Relaxed structures from a DFT study of F on C's site in B4C (Cm)

They can include metastable forms and reference structures, such as a clean host or a free molecule. Learned potentials proposed many of the starting structures, and made any amorphous part.

A periodic cell (B96C23F, charge -1), relaxed in r2SCAN:
120
Lattice="-4.8622 0 8.8409 -8.7521 -5.594 -0.0004 8.7521 -5.594 0.0004" pbc="T T T"
B -0.046 -5.594 0.012
B 8.701 -5.593 0.014
B 0.817 -9.753 0.531
B 0.827 -7.031 0.534
B 5.229 -6.951 0.536
B 0.825 -4.155 0.532
B 5.231 -4.234 0.537
B 0.822 -1.432 0.528
B -3.581 -6.957 0.555
B -3.584 -4.229 0.553
B -6.416 -6.509 1.31
B 2.342 -6.479 1.319
B -6.418 -4.68 1.308
B 2.344 -4.707 1.317
B -2.039 -9.254 1.378
B -5.051 -7.569 1.381
B -2.094 -7.444 1.397
B 3.761 -7.426 1.39
B 3.763 -3.757 1.397
B -2.095 -3.742 1.394
B -5.057 -3.613 1.371
B -2.04 -1.935 1.376
B -0.607 -10.271 1.462
B -0.61 -6.496 1.463
B -0.61 -4.686 1.456
B -0.606 -0.915 1.462
B 0.937 -9.775 2.284
B -3.74 -6.993 2.315
B 0.93 -7.017 2.279
B 5.276 -6.968 2.282
B -3.748 -4.195 2.305
B 0.928 -4.166 2.278
B 5.28 -4.219 2.282
B 0.939 -1.413 2.281
B -2.656 -8.342 2.817
B -6.854 -5.593 2.79
B 1.824 -5.59 2.783
B -2.66 -2.844 2.816
B -4.442 -8.45 2.885
B -8.708 -5.596 2.924
B 0.071 -5.591 2.948
B -4.446 -2.738 2.882
B -4.4 -5.595 3.005
C 1.059 -8.391 3.106
C 5.439 -5.595 3.102
C 1.059 -2.794 3.108
F -2.312 -5.566 3.185
B -0.297 -8.392 3.549
B -0.297 -2.798 3.549
B 4.101 -5.592 3.588
C -5.733 -5.594 3.968
C -1.631 -8.379 4.08
C 2.759 -5.592 4.09
C -1.632 -2.809 4.079
B -6.817 -8.377 4.431
C -5.11 -8.411 4.386
C -9.45 -5.593 4.4
B 6.32 -5.595 4.413
B -6.816 -2.812 4.428
C -5.107 -2.777 4.386
B -2.193 -5.591 4.531
C -0.531 -5.593 4.517
B -1.565 -9.748 4.943
B -5.878 -6.914 4.878
B -5.874 -4.274 4.876
B -1.562 -1.44 4.939
B -1.475 -7.069 5.011
B 2.801 -6.959 4.955
B 2.802 -4.228 4.956
B -1.47 -4.117 5.017
B -4.411 -7.494 5.734
B -4.411 -3.696 5.74
B -3.01 -10.28 5.842
B -4.431 -9.291 5.76
B -7.357 -7.45 5.835
B -8.807 -6.495 5.769
B -2.976 -6.507 5.818
B 0.005 -6.508 5.841
B -8.807 -4.696 5.769
B -2.974 -4.677 5.821
B 0.006 -4.679 5.842
B -7.356 -3.737 5.834
B -4.431 -1.9 5.759
B -3.01 -0.906 5.843
B 1.391 -7.508 5.884
B 1.392 -3.677 5.891
B -1.502 -9.765 6.691
B -5.848 -6.95 6.668
B -1.474 -7.015 6.721
B 2.893 -6.979 6.702
B -5.848 -4.236 6.667
B -1.473 -4.17 6.724
B 2.896 -4.208 6.702
B -1.5 -1.424 6.689
B -4.979 -8.377 7.199
B -9.385 -5.594 7.215
B -4.982 -2.809 7.2
B -6.776 -8.361 7.332
B -11.187 -5.595 7.314
B -2.419 -5.592 7.318
B -0.602 -5.591 7.255
B -6.778 -2.825 7.33
C -1.385 -8.39 7.513
C -5.771 -5.594 7.525
C 3 -5.594 7.516
C -1.382 -2.796 7.518
B -2.714 -8.397 8.028
B -7.12 -5.592 8.016
B 1.663 -5.591 7.994
B -2.716 -2.788 8.024
C -4.061 -8.389 8.512
C -8.465 -5.592 8.523
C 0.344 -5.591 8.533
C -4.061 -2.795 8.511
C -7.534 -8.368 8.835
B -0.513 -8.365 8.824
C -11.93 -5.591 8.805
C -3.177 -5.592 8.805
C -7.529 -2.815 8.835
B -0.514 -2.818 8.83

A periodic cell (B96C23F, atomic moments summing to 0.7 μB), relaxed in r2SCAN:
120
Lattice="-4.8622 0 8.8409 -8.7521 -5.594 -0.0004 8.7521 -5.594 0.0004" pbc="T T T"
B -0.035 -5.594 0.015
B 8.701 -5.593 0.007
B 0.817 -9.749 0.524
B -3.568 -6.951 0.524
B 0.836 -7.03 0.536
B 5.229 -6.961 0.542
B -3.569 -4.235 0.524
B 0.833 -4.156 0.535
B 5.232 -4.225 0.542
B 0.821 -1.436 0.521
B -6.425 -6.501 1.304
B 2.35 -6.486 1.332
B -6.426 -4.686 1.303
B 2.35 -4.701 1.33
B -2.034 -9.251 1.375
B -5.047 -7.536 1.38
B 3.766 -7.451 1.41
B -2.074 -7.443 1.382
B -2.075 -3.744 1.382
B 3.767 -3.734 1.414
B -5.048 -3.649 1.376
B -2.034 -1.939 1.373
B -0.606 -10.269 1.455
B -0.602 -6.494 1.462
B -0.603 -4.691 1.458
B -0.606 -0.916 1.455
B 0.931 -9.769 2.278
B -3.688 -6.975 2.263
B 0.932 -7.017 2.283
B 5.286 -6.978 2.286
B -3.689 -4.215 2.261
B 0.93 -4.166 2.282
B 5.288 -4.209 2.286
B 0.932 -1.417 2.276
B -2.633 -8.338 2.818
B -6.891 -5.593 2.779
B 1.824 -5.591 2.791
B -2.635 -2.849 2.818
B -4.425 -8.42 2.904
B -8.724 -5.595 2.918
B 0.064 -5.592 2.948
B -4.426 -2.768 2.902
B -4.568 -5.591 3.012
C 1.063 -8.394 3.105
C 5.436 -5.594 3.098
C 1.064 -2.792 3.105
F -2.406 -5.586 3.204
B -0.288 -8.387 3.558
B 4.1 -5.593 3.595
B -0.288 -2.8 3.557
C -5.783 -5.593 3.976
C -1.625 -8.372 4.082
C 2.759 -5.592 4.094
C -1.625 -2.813 4.082
B -6.816 -8.377 4.428
C -5.102 -8.4 4.393
C -9.455 -5.592 4.395
B 6.317 -5.594 4.411
B -6.815 -2.81 4.427
C -5.1 -2.784 4.393
C -0.55 -5.591 4.509
B -2.211 -5.593 4.552
B -1.567 -9.747 4.94
B -5.885 -6.924 4.889
B -5.88 -4.262 4.888
B -1.564 -1.44 4.937
B -1.478 -7.067 5.016
B 2.804 -6.958 4.957
B 2.806 -4.227 4.957
B -1.474 -4.121 5.017
B -4.411 -7.49 5.743
B -4.41 -3.698 5.747
B -3.011 -10.278 5.841
B -4.43 -9.29 5.764
B -7.361 -7.448 5.834
B -8.809 -6.493 5.762
B -2.976 -6.508 5.839
B 0.004 -6.506 5.838
B -8.809 -4.696 5.762
B -2.975 -4.677 5.839
B 0.004 -4.68 5.838
B -7.36 -3.737 5.835
B -4.429 -1.9 5.763
B -3.01 -0.907 5.842
B 1.391 -7.508 5.881
B 1.391 -3.675 5.886
B -1.502 -9.764 6.689
B -1.47 -7.015 6.728
B 2.892 -6.98 6.703
B -5.849 -6.948 6.671
B -5.848 -4.238 6.67
B -1.47 -4.17 6.729
B 2.894 -4.205 6.702
B -1.5 -1.423 6.686
B -4.982 -8.374 7.202
B -9.386 -5.594 7.204
B -4.983 -2.81 7.203
B -6.777 -8.36 7.328
B -11.187 -5.594 7.311
B -2.412 -5.592 7.33
B -0.598 -5.591 7.259
B -6.778 -2.826 7.328
C -1.382 -8.394 7.517
C -5.756 -5.593 7.526
C 2.993 -5.593 7.514
C -1.38 -2.792 7.52
B -2.718 -8.394 8.015
B -7.108 -5.592 7.994
B 1.658 -5.593 8.002
B -2.719 -2.791 8.013
C -4.061 -8.385 8.511
C -8.454 -5.592 8.501
C 0.338 -5.592 8.548
C -4.06 -2.799 8.511
C -7.531 -8.363 8.83
B -0.512 -8.374 8.825
C -11.931 -5.591 8.798
C -3.166 -5.592 8.814
C -7.528 -2.82 8.831
B -0.512 -2.811 8.828

A periodic cell (B96C23F, charge +2, atomic moments summing to 0.7 μB), relaxed in r2SCAN:
120
Lattice="-4.8622 0 8.8409 -8.7521 -5.594 -0.0004 8.7521 -5.594 0.0004" pbc="T T T"
B -0.011 -5.596 0.002
B -4.376 -2.82 0.016
B 0.866 -9.735 0.523
B -3.527 -6.96 0.497
B 0.854 -7.034 0.536
B 5.236 -6.961 0.537
B -3.463 -4.247 0.532
B 0.873 -4.168 0.527
B 5.234 -4.228 0.533
B 0.824 -1.46 0.521
B -6.453 -6.511 1.347
B 2.37 -4.726 1.345
B -1.954 -3.662 1.338
B -1.998 -1.873 1.336
B -0.576 -10.251 1.442
B -2.014 -9.249 1.362
B -5.018 -7.534 1.44
B -2.046 -7.442 1.374
B 2.367 -6.52 1.362
B -6.377 -4.714 1.366
B -0.56 -4.677 1.441
B 3.777 -3.748 1.438
B -0.592 -0.892 1.432
B 3.801 -7.501 1.46
B -0.593 -6.483 1.452
B -4.899 -3.755 1.5
B -3.615 -7.033 2.227
B 0.94 -9.754 2.285
B 0.927 -7.021 2.286
B 5.324 -6.951 2.282
B 0.951 -4.176 2.276
B 5.314 -4.22 2.282
B -3.361 -4.11 2.287
B 0.885 -1.437 2.285
B -5.2 -5.939 2.578
B -2.599 -8.352 2.821
B -7.006 -5.608 2.839
B 1.819 -5.602 2.803
B -2.51 -2.736 2.805
B -4.393 -8.452 2.936
B -8.78 -5.592 2.912
B 0.032 -5.585 2.917
B -4.325 -2.78 2.941
C 1.073 -8.397 3.11
C 5.442 -5.583 3.109
C 1.083 -2.805 3.098
F -2.911 -5.293 3.18
B -0.271 -8.377 3.591
B 4.101 -5.594 3.604
B -0.245 -2.797 3.604
C -5.861 -5.645 3.968
C -1.622 -8.371 4.081
C 2.76 -5.598 4.094
C -1.586 -2.774 4.103
B -2.44 -11.177 4.431
B -6.804 -8.393 4.426
C -5.085 -8.413 4.409
C -9.468 -5.581 4.401
C -0.66 -5.573 4.425
B -6.781 -2.817 4.411
C -5.051 -2.801 4.397
B -2.332 -5.528 4.53
B -5.89 -6.952 4.899
B 2.824 -6.963 4.948
B -5.853 -4.28 4.862
B -1.567 -9.737 4.952
B -1.545 -7.031 4.955
B 2.811 -4.242 4.961
B -1.513 -4.102 5
B -1.554 -1.417 4.956
B -4.427 -9.297 5.779
B -7.363 -7.459 5.833
B -4.42 -7.493 5.753
B 1.388 -7.503 5.846
B -8.795 -6.484 5.764
B -3.008 -6.494 5.838
B -0.031 -6.498 5.776
B -8.796 -4.686 5.755
B -0.025 -4.684 5.795
B -7.347 -3.738 5.818
B -4.408 -3.7 5.754
B -4.417 -1.897 5.771
B -3.004 -10.273 5.865
B -2.991 -4.662 5.871
B 1.381 -3.691 5.869
B -3 -0.902 5.864
B -1.482 -9.757 6.698
B -5.851 -6.957 6.676
B -1.48 -7.015 6.703
B 2.893 -6.977 6.694
B -5.842 -4.244 6.658
B -1.473 -4.167 6.722
B 2.889 -4.215 6.705
B -1.478 -1.412 6.696
B -4.987 -8.384 7.213
B -9.356 -5.581 7.209
B -0.603 -5.593 7.226
B -4.987 -2.811 7.203
B -6.784 -8.371 7.323
B -11.148 -5.59 7.326
B -2.409 -5.596 7.333
B -6.774 -2.82 7.307
C -1.355 -8.395 7.536
C -5.725 -5.595 7.512
C 3.019 -5.598 7.525
C -1.369 -2.787 7.519
B -2.705 -8.377 7.99
B -7.072 -5.602 7.971
B 1.672 -5.605 7.993
B -2.721 -2.8 7.968
C -4.041 -8.384 8.51
C -8.41 -5.596 8.509
C 0.336 -5.597 8.523
C -4.047 -2.807 8.507
B -4.861 -11.182 8.836
C -7.531 -8.366 8.821
C -11.878 -5.586 8.818
C -3.14 -5.606 8.821
C -7.497 -2.808 8.814
B -0.519 -2.81 8.825

A periodic cell (B252C62F, charge +3), relaxed in r2SCAN:
315
Lattice="1.4589 0 13.2618 -10.6971 -8.391 -4.4211 10.6971 -8.391 4.4211" pbc="T T T"
B -8.408 -9.289 -3.078
B -8.405 -7.492 -3.077
B -5.332 -9.851 -2.171
B -5.333 -6.928 -2.174
B -7.378 -8.402 -1.947
B -4.462 -11.204 -1.607
B -9.036 -8.391 -1.571
B -4.462 -5.577 -1.608
B -6.278 -11.196 -1.466
B -6.278 -5.587 -1.467
F -4.986 -8.393 -1.346
B -2.18 -11.206 -0.84
B -2.181 -5.575 -0.84
C -7.814 -8.393 -0.472
C -3.525 -11.194 -0.333
C -3.525 -5.588 -0.333
C -2.65 -13.985 -0.027
B 0.008 -11.186 0.002
C -2.612 -8.392 -0.02
B 0.008 -5.597 0.002
C -2.65 -2.797 -0.027
B -4.28 -8.392 0.105
B -7.826 -7.056 0.449
B 0.825 -15.312 0.51
B -3.501 -12.558 0.531
B 0.87 -12.619 0.528
B -3.476 -9.858 0.539
B 0.881 -9.752 0.53
B -7.827 -9.727 0.45
B 0.881 -7.031 0.53
B -3.476 -6.925 0.538
B -3.501 -4.225 0.531
B 0.87 -4.163 0.528
B 0.823 -1.471 0.51
B -2.015 -14.88 1.337
B -1.996 -13.084 1.348
B -6.365 -10.28 1.326
B -6.364 -6.502 1.325
B -1.995 -3.698 1.348
B -2.016 -1.903 1.337
B -0.605 -15.863 1.422
B -0.575 -12.094 1.433
B 2.375 -12.102 1.361
B -0.563 -10.28 1.436
B 2.388 -10.296 1.352
B -4.949 -9.309 1.417
B -1.979 -9.293 1.353
B -4.949 -7.474 1.417
B -1.979 -7.489 1.353
B -0.563 -6.503 1.436
B 2.388 -6.486 1.352
B -0.575 -4.688 1.433
B 2.375 -4.68 1.361
B -0.606 -0.92 1.421
B -7.796 -9.746 2.24
B -7.796 -7.036 2.24
B 0.873 -15.331 2.276
B -3.433 -12.563 2.278
B 0.934 -12.608 2.277
B 5.326 -12.566 2.286
B -3.425 -9.818 2.28
B 0.95 -9.766 2.279
B 5.319 -9.814 2.274
B -3.425 -6.965 2.279
B 0.95 -7.016 2.279
B 5.319 -6.967 2.275
B -3.433 -4.219 2.277
B 0.934 -4.174 2.277
B 5.327 -4.215 2.287
B 0.871 -1.451 2.276
B -2.561 -13.985 2.792
B 1.819 -11.191 2.8
B -2.551 -8.391 2.793
B 6.193 -8.391 2.791
B 1.819 -5.591 2.8
B -2.562 -2.797 2.792
B 0.02 -11.187 2.908
B -4.353 -8.391 2.897
B 4.396 -8.391 2.908
B 0.021 -5.596 2.908
C 1.059 -13.984 3.101
C -3.306 -11.186 3.101
C 5.443 -11.196 3.1
C -7.67 -8.391 3.086
C 1.076 -8.391 3.101
C -3.306 -5.595 3.1
C 5.443 -5.585 3.1
C 1.059 -2.798 3.101
B -0.279 -13.957 3.609
B -4.648 -11.199 3.585
B 4.103 -11.164 3.593
B -9.018 -8.391 3.558
B -0.264 -8.391 3.585
B 8.473 -8.391 3.561
B -4.648 -5.582 3.584
B 4.103 -5.618 3.593
B -0.279 -2.825 3.609
C -1.622 -13.983 4.087
C -5.99 -11.182 4.077
C 2.764 -11.189 4.089
C -1.607 -8.391 4.083
C 7.141 -8.391 4.081
C -5.99 -5.6 4.077
C 2.764 -5.593 4.089
C -1.623 -2.8 4.086
B 1.954 -13.998 4.408
C 3.69 -13.992 4.398
B -2.433 -11.184 4.422
C -0.701 -11.187 4.398
B 6.313 -11.19 4.423
B -6.809 -8.391 4.413
C -5.077 -8.391 4.391
B 1.945 -8.391 4.423
C 3.677 -8.391 4.4
B -2.434 -5.598 4.422
C -0.701 -5.595 4.398
B 6.314 -5.592 4.423
B 1.953 -2.784 4.408
C 3.69 -2.791 4.399
B -1.567 -12.621 4.95
B 2.818 -12.552 4.94
B -5.936 -9.828 4.94
B -1.557 -9.751 4.945
B 7.181 -9.751 4.943
B -5.936 -6.954 4.94
B -1.557 -7.031 4.945
B 7.181 -7.032 4.943
B -1.567 -4.161 4.949
B 2.818 -4.23 4.94
B 2.815 -9.826 4.951
B 2.814 -6.956 4.951
B -0.053 -15.883 5.75
B 1.392 -14.924 5.817
B 1.376 -13.095 5.84
B 4.33 -13.089 5.763
B -0.05 -12.097 5.765
B -0.046 -10.292 5.765
B -4.424 -9.291 5.76
B 4.324 -9.291 5.769
B -4.425 -7.49 5.76
B 4.324 -7.49 5.769
B -0.046 -6.49 5.764
B -0.05 -4.685 5.764
B 1.376 -3.687 5.84
B 4.331 -3.693 5.763
B 1.391 -1.858 5.819
B -0.053 -0.899 5.75
B -3.007 -12.091 5.857
B 5.748 -12.1 5.856
B -3.002 -10.275 5.854
B 5.742 -10.282 5.855
B -7.381 -9.3 5.85
B 1.373 -9.3 5.855
B -7.381 -7.482 5.85
B 1.372 -7.482 5.856
B -3.002 -6.508 5.855
B 5.742 -6.5 5.855
B -3.008 -4.692 5.857
B 5.747 -4.682 5.856
B -1.491 -12.611 6.697
B 2.892 -12.573 6.686
B -5.862 -9.81 6.69
B -1.48 -9.767 6.693
B 2.889 -9.817 6.698
B 7.256 -9.765 6.695
B -5.862 -6.971 6.69
B -1.48 -7.014 6.693
B 2.889 -6.965 6.699
B 7.257 -7.016 6.695
B -1.491 -4.17 6.696
B 2.892 -4.209 6.686
B 3.767 -13.998 7.199
B -0.608 -11.191 7.214
B -4.986 -8.391 7.205
B 3.764 -8.391 7.218
B -0.608 -5.59 7.213
B 3.767 -2.784 7.2
B 1.972 -14.004 7.305
B -2.407 -11.183 7.322
B 6.34 -11.19 7.328
B -6.778 -8.391 7.315
B 1.969 -8.392 7.326
B 10.625 -8.391 7.323
B -2.407 -5.599 7.322
B 6.34 -5.592 7.328
B 1.972 -2.779 7.305
C -1.367 -13.986 7.519
C -5.731 -11.17 7.534
C 3.021 -11.2 7.517
C -1.332 -8.391 7.516
C 7.383 -8.391 7.519
C -5.731 -5.611 7.533
C 3.021 -5.582 7.518
C -1.367 -2.795 7.519
B -2.68 -8.39 7.947
B 1.679 -11.189 7.992
B 6.041 -8.391 8.001
B 1.678 -5.592 7.992
C 0.34 -11.187 8.502
C -4.016 -8.391 8.494
C 4.707 -8.391 8.514
C 0.34 -5.595 8.502
B -0.49 -13.99 8.835
C 1.245 -13.995 8.804
C -3.13 -11.17 8.823
B 3.887 -11.196 8.843
C 5.62 -11.194 8.821
C -7.519 -8.391 8.811
B -0.473 -8.391 8.841
C 1.254 -8.391 8.818
B 8.238 -8.391 8.849
C 9.96 -8.391 8.818
B -4.879 -5.628 8.85
C -3.13 -5.611 8.822
B 3.887 -5.586 8.843
C 5.62 -5.587 8.822
B -0.49 -2.792 8.835
C 1.245 -2.787 8.804
B -4.879 -11.153 8.851
B -3.951 -9.732 9.349
B -3.952 -7.048 9.348
B 0.384 -15.426 9.358
B -4.007 -12.599 9.377
B 0.387 -12.552 9.356
B 4.758 -12.632 9.368
B 0.399 -9.829 9.365
B 4.76 -9.757 9.371
B 9.121 -9.831 9.369
B 0.399 -6.953 9.364
B 4.76 -7.025 9.371
B 9.121 -6.951 9.369
B -4.007 -4.183 9.376
B 0.387 -4.23 9.356
B 4.758 -4.15 9.368
B 0.384 -1.356 9.358
B 1.892 -14.888 10.179
B 1.894 -13.089 10.176
B -2.475 -12.087 10.187
B 6.27 -12.096 10.189
B -2.444 -10.289 10.181
B 6.27 -10.294 10.193
B 1.906 -9.292 10.187
B 1.905 -7.489 10.187
B -2.444 -6.492 10.181
B 6.27 -6.487 10.193
B -2.476 -4.694 10.187
B 6.269 -4.685 10.189
B 1.894 -3.692 10.176
B 1.892 -1.894 10.179
B -1.061 -14.897 10.271
B -1.056 -13.079 10.268
B 3.316 -12.105 10.279
B 3.319 -10.286 10.279
B -1.034 -9.295 10.278
B 7.686 -9.302 10.284
B -1.035 -7.487 10.278
B 7.686 -7.48 10.284
B 3.32 -6.495 10.279
B 3.316 -4.677 10.279
B -1.056 -3.703 10.268
B -1.061 -1.885 10.271
B -5.394 -10.199 10.361
B -5.394 -6.582 10.358
B 0.456 -15.407 11.108
B 0.46 -12.561 11.107
B 4.834 -12.615 11.121
B 0.474 -9.815 11.115
B 4.836 -9.769 11.119
B 9.21 -9.813 11.113
B 0.473 -6.967 11.115
B 4.836 -7.012 11.12
B 9.21 -6.968 11.113
B 0.459 -4.221 11.107
B 4.834 -4.166 11.122
B 0.456 -1.375 11.109
B 1.324 -13.984 11.621
B 5.708 -11.197 11.639
B 1.35 -8.391 11.635
B 10.089 -8.391 11.623
B 5.708 -5.585 11.639
B 1.324 -2.798 11.621
B -0.469 -13.984 11.742
B -0.441 -8.391 11.745
B 8.291 -8.391 11.748
B -0.469 -2.798 11.742
B 3.914 -11.192 11.752
B 3.914 -5.59 11.752
C 0.61 -11.188 11.936
C 4.968 -8.391 11.94
C 0.61 -5.593 11.936
B 3.607 -13.958 12.376
B 7.987 -11.191 12.418
B 3.628 -8.391 12.418
B 7.987 -5.59 12.418
B 3.607 -2.824 12.376
C 2.278 -13.976 12.914
C 6.649 -11.213 12.941
C 2.291 -8.391 12.929
C 11.039 -8.391 12.912
C 6.649 -5.568 12.941
C 2.278 -2.807 12.914
C 3.198 -11.194 13.245
C 7.564 -8.391 13.237
C 3.198 -5.588 13.245
B 5.832 -8.391 13.263
B 6.701 -9.832 13.791
B 6.701 -6.949 13.791
B 8.213 -9.291 14.605
B 8.213 -7.49 14.606
B 5.25 -13.107 14.731
B 5.261 -9.301 14.697
B 5.261 -7.481 14.698
B 5.25 -3.674 14.732
C 11.283 -8.391 16.357
B 12.146 -8.391 17.667
